Relaxed surfaces of ReBr3 (R-3m)

Miller indices refer to the conventional cell with roughly a = 10.5 Å, c = 22.7 Å. A slab's termination, or an adsorbate's site, needn't be the most stable one. Unless it was free, the lattice is the bulk crystal's, which may come from another functional.

A (11-23) slab with CO added as an adsorbate (36 Br, 1 C, 1 O and 12 Re atoms), relaxed in r2SCAN+rVV10 with the first 26 atoms held:
50
Lattice="9.5301 0 0 -3.5698 17.4724 0 0 0 25.8341" pbc="T T F"
Br 1.487 10.583 5.993
Br 2.082 7.162 7.14
Br -1.132 8.587 7.084
Br 7.09 3.084 7.44
Re 0.397 10.382 8.091
Br 4.062 9.639 8.371
Br 5.924 6.19 8.535
Re 0.654 8.11 8.85
Br -0.159 5.472 8.942
Br 1.843 12.305 8.992
Br -1.525 11.405 9.084
Re 6.072 3.813 9.474
Re 2.075 9.871 9.741
Br 2.508 0.238 10.14
Br -0.072 2.313 10.179
Br 3.806 4.021 10.164
Br 6.07 1.389 10.302
Re 7.383 5.534 10.524
Br 2.36 7.506 10.642
Br -1.205 8.113 10.582
Br 5.38 16.123 10.847
Br -0.995 14.564 11.317
Re 7.434 3.251 11.379
Br 4.027 10.628 11.521
Br 0.754 10.497 11.813
Br 5.775 6.561 12.017
Re 0.919 0.406 11.955
Br -0.599 5.003 12.487
Br 2.443 13.603 12.712
Br 5.987 13.026 12.756
Re -2.599 15.599 12.813
Br 2.286 2.27 13.027
Br 8.425 1.344 13.155
Br 5.842 3.416 13.194
Br 0.983 17.107 13.168
Re 2.739 11.242 13.608
Br 6.343 9.867 13.922
Re -1.284 17.321 13.857
Br 2.966 8.803 14.351
Br 4.958 15.666 14.402
Re 4.15 12.989 14.494
Br -1.135 14.943 14.8
Br 0.747 11.475 14.958
Re 4.436 10.681 15.292
Br 1.274 0.58 15.894
Br 2.735 13.952 16.194
Br 5.944 12.511 16.255
C 5.434 9.219 16.532
O 5.945 8.452 17.182
Br 3.098 10.712 17.343

A (11-23) slab with CO added as an adsorbate (36 Br, 1 C, 1 O and 12 Re atoms), relaxed in r2SCAN+rVV10 with the first 26 atoms held:
50
Lattice="9.5301 0 0 -3.5698 17.4724 0 0 0 25.8341" pbc="T T F"
Br 1.487 10.583 5.993
Br 2.082 7.162 7.14
Br -1.132 8.587 7.084
Br 7.09 3.084 7.44
Re 0.397 10.382 8.091
Br 4.062 9.639 8.371
Br 5.924 6.19 8.535
Re 0.654 8.11 8.85
Br -0.159 5.472 8.942
Br 1.843 12.305 8.992
Br -1.525 11.405 9.084
Re 6.072 3.813 9.474
Re 2.075 9.871 9.741
Br 2.508 0.238 10.14
Br -0.072 2.313 10.179
Br 3.806 4.021 10.164
Br 6.07 1.389 10.302
Re 7.383 5.534 10.524
Br 2.36 7.506 10.642
Br -1.205 8.113 10.582
Br 5.38 16.123 10.847
Br -0.995 14.564 11.317
Re 7.434 3.251 11.379
Br 4.027 10.628 11.521
Br 0.754 10.497 11.813
Br 5.775 6.561 12.017
Re 0.917 0.4 11.956
Br -0.597 5.002 12.484
Br 2.426 13.621 12.687
Br 5.991 13.008 12.763
Re -2.603 15.589 12.811
Br 2.283 2.261 13.032
Br 8.423 1.338 13.155
Br 5.846 3.416 13.199
Br 0.976 17.101 13.163
Re 2.703 11.257 13.592
Re -1.289 17.311 13.858
Br 2.928 8.825 14.345
Br 6.298 9.704 14.285
Br 4.94 15.653 14.395
Re 4.124 13.016 14.487
Br -1.141 14.934 14.799
Br 0.714 11.493 14.958
Re 4.372 10.745 15.252
Br 1.269 0.568 15.894
Br 2.691 13.964 16.192
Br 5.901 12.537 16.261
Br 3.257 10.563 17.341
O 6.272 5.556 19.043
C 6.306 4.538 19.524

A (11-23) slab (36 Br and 12 Re atoms), relaxed in r2SCAN+rVV10 with the first 26 atoms held:
48
Lattice="9.5301 0 0 -3.5698 17.4724 0 0 0 25.8341" pbc="T T F"
Br 1.487 10.583 5.993
Br 2.082 7.162 7.14
Br -1.132 8.587 7.084
Br 7.09 3.084 7.44
Re 0.397 10.382 8.091
Br 4.062 9.639 8.371
Br 5.924 6.19 8.535
Re 0.654 8.11 8.85
Br -0.159 5.472 8.942
Br 1.843 12.305 8.992
Br -1.525 11.405 9.084
Re 6.072 3.813 9.474
Re 2.075 9.871 9.741
Br 2.508 0.238 10.14
Br -0.072 2.313 10.179
Br 3.806 4.021 10.164
Br 6.07 1.389 10.302
Re 7.383 5.534 10.524
Br 2.36 7.506 10.642
Br -1.205 8.113 10.582
Br 5.38 16.123 10.847
Br -0.995 14.564 11.317
Re 7.434 3.251 11.379
Br 4.027 10.628 11.521
Br 0.754 10.497 11.813
Br 5.775 6.561 12.017
Re 0.917 0.403 11.956
Br -0.599 5.003 12.487
Br 2.42 13.62 12.696
Br 5.985 13.014 12.75
Re -2.603 15.592 12.811
Br 2.28 2.265 13.032
Br 8.423 1.34 13.156
Br 5.843 3.416 13.194
Br 0.978 17.107 13.177
Re 2.708 11.254 13.594
Re -1.291 17.314 13.86
Br 6.311 9.72 14.24
Br 2.943 8.819 14.339
Br 4.942 15.654 14.396
Re 4.13 13.014 14.486
Br -1.144 14.936 14.8
Br 0.725 11.483 14.969
Re 4.39 10.741 15.238
Br 1.262 0.571 15.895
Br 5.919 12.533 16.246
Br 2.705 13.956 16.2
Br 3.306 10.535 17.34

A (11-23) slab (36 Br and 12 Re atoms), relaxed in HSE06+D4 with the first 26 atoms held:
48
Lattice="9.5301 0 0 -3.5698 17.4724 0 0 0 25.8341" pbc="T T F"
Br 1.487 10.583 5.993
Br 2.082 7.162 7.14
Br -1.132 8.587 7.084
Br 7.09 3.084 7.44
Re 0.397 10.382 8.091
Br 4.062 9.639 8.371
Br 5.924 6.19 8.535
Re 0.654 8.11 8.85
Br -0.159 5.472 8.942
Br 1.843 12.305 8.992
Br -1.525 11.405 9.084
Re 6.072 3.813 9.474
Re 2.075 9.871 9.741
Br 2.508 0.238 10.14
Br -0.072 2.313 10.179
Br 3.806 4.021 10.164
Br 6.07 1.389 10.302
Re 7.383 5.534 10.524
Br 2.36 7.506 10.642
Br -1.205 8.113 10.582
Br 5.38 16.123 10.847
Br -0.995 14.564 11.317
Re 7.434 3.251 11.379
Br 4.027 10.628 11.521
Br 0.754 10.497 11.813
Br 5.775 6.561 12.017
Re 0.909 0.398 11.937
Br -0.613 4.998 12.471
Br 2.428 13.624 12.64
Br 5.974 13.039 12.714
Re -2.61 15.6 12.786
Br 2.265 2.247 13.013
Br 8.42 1.343 13.122
Br 5.853 3.415 13.184
Br 0.943 17.1 13.15
Re 2.706 11.285 13.561
Re -1.312 17.313 13.834
Br 6.287 9.772 14.217
Br 2.935 8.874 14.335
Br 4.931 15.659 14.344
Re 4.119 13.044 14.43
Br -1.167 14.954 14.77
Br 0.726 11.532 14.92
Re 4.374 10.792 15.205
Br 1.226 0.566 15.852
Br 2.693 14.004 16.121
Br 5.89 12.582 16.193
Br 3.287 10.615 17.298

A (11-23) slab with CO added as an adsorbate (36 Br, 1 C, 1 O and 12 Re atoms), relaxed in HSE06+D4 with the first 26 atoms held:
50
Lattice="9.5301 0 0 -3.5698 17.4724 0 0 0 25.8341" pbc="T T F"
Br 1.487 10.583 5.993
Br 2.082 7.162 7.14
Br -1.132 8.587 7.084
Br 7.09 3.084 7.44
Re 0.397 10.382 8.091
Br 4.062 9.639 8.371
Br 5.924 6.19 8.535
Re 0.654 8.11 8.85
Br -0.159 5.472 8.942
Br 1.843 12.305 8.992
Br -1.525 11.405 9.084
Re 6.072 3.813 9.474
Re 2.075 9.871 9.741
Br 2.508 0.238 10.14
Br -0.072 2.313 10.179
Br 3.806 4.021 10.164
Br 6.07 1.389 10.302
Re 7.383 5.534 10.524
Br 2.36 7.506 10.642
Br -1.205 8.113 10.582
Br 5.38 16.123 10.847
Br -0.995 14.564 11.317
Re 7.434 3.251 11.379
Br 4.027 10.628 11.521
Br 0.754 10.497 11.813
Br 5.775 6.561 12.017
Re 0.91 0.401 11.937
Br -0.613 4.998 12.471
Br 5.971 13.055 12.724
Br 2.449 13.608 12.67
Re -2.604 15.607 12.789
Br 2.268 2.253 13.007
Br 8.422 1.346 13.123
Br 0.95 17.104 13.138
Br 5.853 3.414 13.185
Re 2.738 11.268 13.577
Re -1.302 17.32 13.829
Br 6.32 9.912 13.898
Br 2.963 8.852 14.335
Re 4.141 13.011 14.448
Br 4.954 15.663 14.356
Br -1.152 14.961 14.767
Br 0.756 11.514 14.919
Re 4.422 10.727 15.252
Br 1.251 0.576 15.855
Br 2.728 13.976 16.135
Br 5.923 12.545 16.2
C 5.423 9.262 16.505
O 5.933 8.503 17.153
Br 3.096 10.76 17.297

A (11-23) slab with H added as an adsorbate (36 Br, 1 H and 12 Re atoms, net moment 1 μB), relaxed in r2SCAN+rVV10 with the first 26 atoms held:
49
Lattice="9.5301 0 0 -3.5698 17.4724 0 0 0 25.8341" pbc="T T F"
Br 1.487 10.583 5.993
Br 2.082 7.162 7.14
Br -1.132 8.587 7.084
Br 7.09 3.084 7.44
Re 0.397 10.382 8.091
Br 4.062 9.639 8.371
Br 5.924 6.19 8.535
Re 0.654 8.11 8.85
Br -0.159 5.472 8.942
Br 1.843 12.305 8.992
Br -1.525 11.405 9.084
Re 6.072 3.813 9.474
Re 2.075 9.871 9.741
Br 2.508 0.238 10.14
Br -0.072 2.313 10.179
Br 3.806 4.021 10.164
Br 6.07 1.389 10.302
Re 7.383 5.534 10.524
Br 2.36 7.506 10.642
Br -1.205 8.113 10.582
Br 5.38 16.123 10.847
Br -0.995 14.564 11.317
Re 7.434 3.251 11.379
Br 4.027 10.628 11.521
Br 0.754 10.497 11.813
Br 5.775 6.561 12.017
Re 0.901 0.414 11.944
Br -0.615 5.001 12.496
Br 2.421 13.622 12.686
Br 5.985 13.017 12.753
Re -2.604 15.601 12.807
H 5.617 5.101 12.926
Br 2.247 2.283 13.024
Br 8.382 1.353 13.16
Br 0.969 17.144 13.182
Br 5.749 3.489 13.272
Re 2.704 11.26 13.591
Re -1.307 17.334 13.856
Br 6.31 9.727 14.259
Br 2.933 8.826 14.35
Br 4.935 15.659 14.388
Re 4.124 13.023 14.482
Br -1.144 14.958 14.8
Br 0.716 11.497 14.959
Re 4.381 10.753 15.246
Br 1.234 0.587 15.889
Br 2.694 13.974 16.188
Br 5.908 12.548 16.25
Br 3.287 10.558 17.345

A (11-23) slab with H added as an adsorbate (36 Br, 1 H and 12 Re atoms, net moment 1 μB), relaxed in HSE06+D4 with the first 26 atoms held:
49
Lattice="9.5301 0 0 -3.5698 17.4724 0 0 0 25.8341" pbc="T T F"
Br 1.487 10.583 5.993
Br 2.082 7.162 7.14
Br -1.132 8.587 7.084
Br 7.09 3.084 7.44
Re 0.397 10.382 8.091
Br 4.062 9.639 8.371
Br 5.924 6.19 8.535
Re 0.654 8.11 8.85
Br -0.159 5.472 8.942
Br 1.843 12.305 8.992
Br -1.525 11.405 9.084
Re 6.072 3.813 9.474
Re 2.075 9.871 9.741
Br 2.508 0.238 10.14
Br -0.072 2.313 10.179
Br 3.806 4.021 10.164
Br 6.07 1.389 10.302
Re 7.383 5.534 10.524
Br 2.36 7.506 10.642
Br -1.205 8.113 10.582
Br 5.38 16.123 10.847
Br -0.995 14.564 11.317
Re 7.434 3.251 11.379
Br 4.027 10.628 11.521
Br 0.754 10.497 11.813
Br 5.775 6.561 12.017
Re 0.885 0.427 11.912
Br -0.629 4.997 12.482
Br 2.432 13.626 12.632
Br 5.974 13.04 12.729
Re -2.616 15.593 12.785
H 5.621 5.083 12.916
Br 2.222 2.263 13.004
Br 8.375 1.358 13.13
Br 5.75 3.489 13.248
Br 0.936 17.145 13.18
Re 2.685 11.287 13.553
Re -1.338 17.33 13.827
Br 2.916 8.887 14.344
Br 6.278 9.775 14.257
Br 4.921 15.666 14.345
Re 4.11 13.069 14.437
Br -1.178 14.974 14.771
Br 0.701 11.545 14.907
Re 4.35 10.811 15.214
Br 1.209 0.583 15.854
Br 2.669 14.029 16.116
Br 5.863 12.601 16.206
Br 3.261 10.629 17.307
